Relaxed surfaces of CaTa2O6 (Pm-3)

Miller indices refer to the conventional cell with roughly a = 7.9 Å. A slab's termination, or an adsorbate's site, needn't be the most stable one. Unless it was free, the lattice is the bulk crystal's, which may come from another functional.

A (110) slab (8 Ca, 48 O and 16 Ta atoms), relaxed in r2SCAN with the first 28 atoms held:
72
Lattice="7.7801 0 0 0 11.0027 0 0 0 25.7346" pbc="T T F"
O 3.89 10.605 11.447
Ta 1.951 0 11.476
Ta 5.829 0 11.476
O 0 0.288 11.499
Ca 3.89 2.751 11.485
O 0 5.213 11.47
Ta 1.951 5.501 11.493
Ta 5.829 5.501 11.493
O 3.89 5.9 11.522
Ca 3.89 8.252 11.485
O 2.253 3.946 12.68
O 5.527 3.946 12.68
O 1.731 9.491 12.723
O 6.049 9.491 12.723
O 2.138 1.224 13.011
O 5.642 1.224 13.011
O 1.69 6.659 13.078
O 6.09 6.659 13.078
O 3.89 8.214 13.837
O 0 2.736 13.947
Ca 0 0 14.235
Ta 1.951 2.759 14.235
Ta 5.829 2.759 14.235
Ca 0 5.501 14.235
Ta 1.951 8.243 14.235
Ta 5.829 8.243 14.235
O 0 8.267 14.524
O 3.89 2.788 14.634
O 1.633 1.293 7.691
O 6.147 1.293 7.691
O 1.667 6.73 7.784
O 6.113 6.73 7.784
O 3.89 2.969 8.422
O 0 8.732 8.417
O 0 3.245 8.61
Ca 0 10.977 8.592
Ta 1.985 2.672 8.764
Ta 5.795 2.672 8.764
Ca 0 5.48 8.767
Ta 1.914 8.157 8.831
Ta 5.866 8.157 8.831
O 3.89 8.391 8.803
O 1.807 10.04 9.82
O 5.973 10.04 9.82
O 2.05 4.509 9.864
O 5.73 4.509 9.864
O 2.171 1.728 10.362
O 5.61 1.728 10.362
O 1.801 7.272 10.459
O 5.979 7.272 10.459
O 1.8 4.535 15.287
O 5.98 4.535 15.287
O 2.014 10.013 15.283
O 5.766 10.013 15.283
O 1.79 1.761 15.855
O 5.99 1.761 15.855
O 2.166 7.302 15.896
O 5.614 7.302 15.896
Ta 1.93 5.437 16.912
Ta 5.85 5.437 16.912
Ta 1.957 10.921 16.892
Ta 5.824 10.921 16.892
O 0 0.068 17.022
Ca 3.89 2.77 17.019
O 3.89 0.553 17.141
O 0 5.814 17.101
O 3.89 5.92 17.29
Ca 3.89 8.2 17.299
O 2.17 3.998 17.94
O 5.61 3.998 17.94
O 2.256 9.575 18.036
O 5.524 9.575 18.036

A (111) slab (12 Ca, 72 O and 24 Ta atoms), relaxed in r2SCAN with the first 42 atoms held:
108
Lattice="11.0027 0 0 5.5014 9.5287 0 0 0 28.5194" pbc="T T F"
O 4.277 2.137 12.026
O 7.014 2.636 12.026
O 5.213 4.756 12.026
O 11.291 4.773 12.002
O 9.491 6.893 12.002
O 12.227 7.392 12.002
O 9.845 2.464 12.339
O 14.949 7.294 12.339
O 8.214 9.299 12.339
Ta 2.742 1.583 13.133
Ta 8.261 1.583 13.133
Ta 5.501 6.362 13.133
Ta 11.003 6.352 13.147
O 6.725 0.723 14.024
O 2.765 3.343 14.024
O 7.014 5.463 14.024
O 9.447 0.438 14.229
O 1.157 1.128 14.229
O 5.9 7.962 14.229
Ca 5.501 3.176 14.26
Ca 11.003 3.176 14.26
O 9.845 5.224 14.29
O 12.558 5.914 14.29
Ca 8.252 7.941 14.26
O 10.605 7.919 14.29
Ca 13.753 7.941 14.26
O 3.989 0.89 14.495
O 8.237 3.01 14.495
O 4.277 5.629 14.495
Ta 0 0 15.372
Ta 8.261 4.769 15.386
Ta 13.745 4.769 15.386
Ta 11.003 9.519 15.386
O 12.16 3.888 16.18
O 8.29 6.582 16.18
O 12.558 8.587 16.18
O 5.79 1.597 16.494
O 10.715 1.58 16.518
O 3.989 3.717 16.494
O 6.725 4.216 16.494
O 15.28 8.489 16.518
O 7.014 8.988 16.518
O 7.883 4.444 7.213
O 5.631 0.542 7.344
O 5.561 9.053 7.356
O 3.765 5.524 7.676
Ca 6.997 2.43 7.784
Ca 5.54 6.897 8.03
O 8.709 1.064 8.204
O 9.931 6.212 8.341
Ta 10.255 0.304 8.761
Ta 8.484 5.186 8.757
Ta 11.092 9.442 9.017
Ta 2.973 4.731 9.105
O 12.202 4.15 9.283
O 7.479 6.723 9.317
O 11.104 1.866 9.526
O 12.386 8.134 9.474
O 3.992 3.239 9.6
O 6.663 4.089 9.583
O 15.176 8.2 9.593
O 9.373 9.026 9.695
Ca 2.464 1.476 9.846
O 6.035 1.479 9.847
O 9.492 4.115 10.036
O 6.707 9.144 10.039
Ca 11.244 6.189 10.068
O 13.851 6.017 10.38
Ta 7.931 8.017 10.826
Ta 5.633 3.238 10.906
Ta 10.906 3.178 10.925
Ta 13.804 7.975 10.973
O 8.318 0.188 11.694
O 1.531 2.346 11.72
O 6.723 7.04 11.852
O 9.781 8.841 16.668
O 9.472 4.007 16.799
O 13.688 6.165 16.826
Ta 13.703 7.906 17.547
Ta 5.37 3.114 17.614
Ta 11.099 3.174 17.594
Ta 8.573 7.864 17.693
O 8.154 0.336 18.14
Ca 10.761 0.164 18.451
O 1.511 2.237 18.483
O 9.797 6.737 18.48
O 4.968 4.874 18.672
Ca 8.539 4.877 18.674
O 7.131 6.856 18.824
O 4.34 2.264 18.936
O 7.011 3.114 18.919
O 12.331 7.681 18.927
O 10.901 4.486 18.993
O 15.12 7.747 19.045
O 9.803 2.203 19.237
O 9.025 9.158 19.203
Ta 8.03 1.621 19.414
Ta 5.412 6.44 19.502
Ta 2.519 1.167 19.762
Ta 11.75 6.048 19.759
O 1.071 0.14 20.178
O 13.297 5.288 20.315
Ca 10.964 8.984 20.489
Ca 4.006 3.923 20.735
O 7.238 0.828 20.843
O 5.372 5.811 21.175
O 10.943 6.828 21.163
O 3.119 1.909 21.306

A (100) slab (8 Ca, 48 O and 16 Ta atoms), relaxed in r2SCAN with the first 30 atoms held:
72
Lattice="7.7801 0 0 0 7.7801 0 0 0 30.5802" pbc="T T F"
O 1.69 3.89 13.037
O 6.09 3.89 13.037
O 0 1.731 13.152
O 0 6.049 13.152
Ta 1.951 1.951 13.339
Ta 5.829 1.951 13.339
Ta 1.951 5.829 13.339
Ta 5.829 5.829 13.339
O 2.138 0 13.559
O 5.642 0 13.559
O 3.89 2.253 13.6
O 3.89 5.527 13.6
Ca 0 0 15.29
O 1.731 2.138 15.29
O 6.049 2.138 15.29
Ca 3.89 3.89 15.29
O 1.731 5.642 15.29
O 6.049 5.642 15.29
O 2.138 0 17.021
O 5.642 0 17.021
O 3.89 2.253 16.98
O 3.89 5.527 16.98
Ta 1.951 1.951 17.241
Ta 5.829 1.951 17.241
Ta 1.951 5.829 17.241
Ta 5.829 5.829 17.241
O 0 1.731 17.429
O 0 6.049 17.429
O 1.69 3.89 17.543
O 6.09 3.89 17.543
O 5.752 2.532 7.495
Ca 3.89 3.89 7.521
O 2.028 5.249 7.495
O 3.719 2.209 9.024
O 4.061 5.571 9.024
O 5.606 0.024 9.198
Ta 5.834 2.014 9.223
Ta 1.946 5.766 9.223
O 2.175 7.756 9.198
O 0.001 1.849 9.477
O -0.001 5.931 9.477
Ta 1.926 1.846 9.611
Ta 5.855 5.934 9.611
O 1.751 3.827 9.763
O 6.029 3.953 9.763
Ca 0 3.89 11.345
Ca 3.89 0 11.423
O 2.245 1.619 11.406
O 5.512 1.732 11.401
O 2.268 6.048 11.401
O 5.535 6.162 11.406
Ca 3.89 0 19.032
O 2.225 1.672 19.176
O 5.402 1.721 19.161
O 2.378 6.059 19.161
O 5.555 6.108 19.176
Ca 0 3.89 19.304
O 7.68 1.854 20.922
Ta 5.738 1.977 20.95
O 1.777 3.881 20.936
O 6.003 3.899 20.936
Ta 2.042 5.803 20.95
O 0.1 5.926 20.922
O 5.747 0.092 21.381
Ta 1.998 1.965 21.362
Ta 5.782 5.815 21.362
O 2.033 7.689 21.381
O 3.924 2.1 21.586
O 3.856 5.68 21.586
Ca 0 0 22.615
O 1.405 1.808 23.045
O 6.375 5.972 23.045

A (201) slab (12 Ca, 72 O and 24 Ta atoms), relaxed in r2SCAN with the first 40 atoms held:
108
Lattice="7.7801 0 0 0 17.3969 0 0 0 25.4581" pbc="T T F"
O 2.138 6.185 10.989
O 5.642 6.185 10.989
Ca 0 1.74 11.181
Ca 3.89 10.438 11.181
O 2.138 14.692 11.372
O 5.642 14.692 11.372
O 0 16.422 11.782
O 3.89 8.218 11.96
O 1.731 12.005 11.964
O 6.049 12.005 11.964
Ta 1.951 16.535 12.048
Ta 5.829 16.535 12.048
O 0 7.551 12.128
Ta 1.951 7.831 12.059
Ta 5.829 7.831 12.059
O 2.253 3.707 12.165
O 5.527 3.707 12.165
O 3.89 16.689 12.417
O 1.69 1.008 12.645
O 6.09 1.008 12.645
Ca 3.89 5.219 12.921
Ca 0 13.917 12.921
O 1.69 9.43 13.196
O 6.09 9.43 13.196
O 3.89 11.146 13.425
O 0 2.888 13.713
O 2.253 6.731 13.676
O 5.527 6.731 13.676
Ta 1.951 2.607 13.782
Ta 5.829 2.607 13.782
Ta 1.951 11.3 13.793
Ta 5.829 11.3 13.793
O 3.89 2.22 13.881
O 1.731 15.83 13.877
O 6.049 15.83 13.877
O 0 11.413 14.059
O 2.138 13.143 14.469
O 5.642 13.143 14.469
Ca 3.89 0 14.66
Ca 0 8.698 14.66
O 3.015 2.087 7.483
O 4.8 17.387 7.59
O 6.114 7.955 7.71
Ca 3.765 4.24 7.771
O 1.621 7.942 7.763
O 0.202 0.631 8.015
Ca 7.736 6.44 8.011
Ca 7.741 12.303 8.038
O 7.763 10.031 8.105
O 5.919 4.936 8.437
O 1.711 4.896 8.481
O 3.873 9.648 8.536
Ta 6.118 0.715 8.584
Ta 1.988 1.104 8.609
Ta 5.857 9.5 8.645
Ta 1.885 9.514 8.653
O 5.706 14.132 8.653
O 2.237 14.213 8.672
Ca 4.022 15.56 8.928
O 1.879 11.524 8.96
O 5.882 11.485 9.023
O 5.955 2.368 9.398
O 1.611 2.39 9.82
O 2.505 17.188 9.88
O 3.83 4.155 9.992
O 5.855 17.087 10.078
Ta 5.787 4.442 10.242
Ta 2.025 13.144 10.154
Ta 5.794 13.114 10.198
O 0.02 13.176 10.182
Ta 1.863 4.458 10.309
O 5.937 9.017 10.43
O 1.834 9.052 10.446
O 3.899 12.672 10.451
O 7.713 4.206 10.576
O 2.204 4.226 14.822
O 5.573 4.228 14.82
O 0 6.447 15.29
O 1.89 1.385 15.424
O 5.886 1.396 15.434
O 0.004 14.467 15.445
O 3.89 15.264 15.573
Ta 1.954 5.924 15.66
Ta 5.821 5.925 15.657
Ta 1.89 14.751 15.736
Ta 5.901 14.763 15.73
O 3.889 6.222 15.882
O 2.166 10.705 15.858
O 5.62 10.703 15.854
Ca 3.898 12.514 16.167
O 1.849 8.077 16.422
O 5.935 8.076 16.422
O 1.481 16.357 16.936
O 6.297 16.367 16.935
Ta 2.012 0.723 17.144
O 2.241 13.601 17.085
O 5.548 13.608 17.079
Ta 5.759 0.731 17.151
O 1.527 5.24 17.283
O 6.249 5.242 17.282
Ta 1.977 9.61 17.273
Ta 5.81 9.61 17.272
O 3.885 0.626 17.364
O 0.002 9.803 17.713
O 3.894 9.725 17.904
Ca 7.775 3.788 18.029
O 1.3 1.871 18.309
O 6.461 1.88 18.323
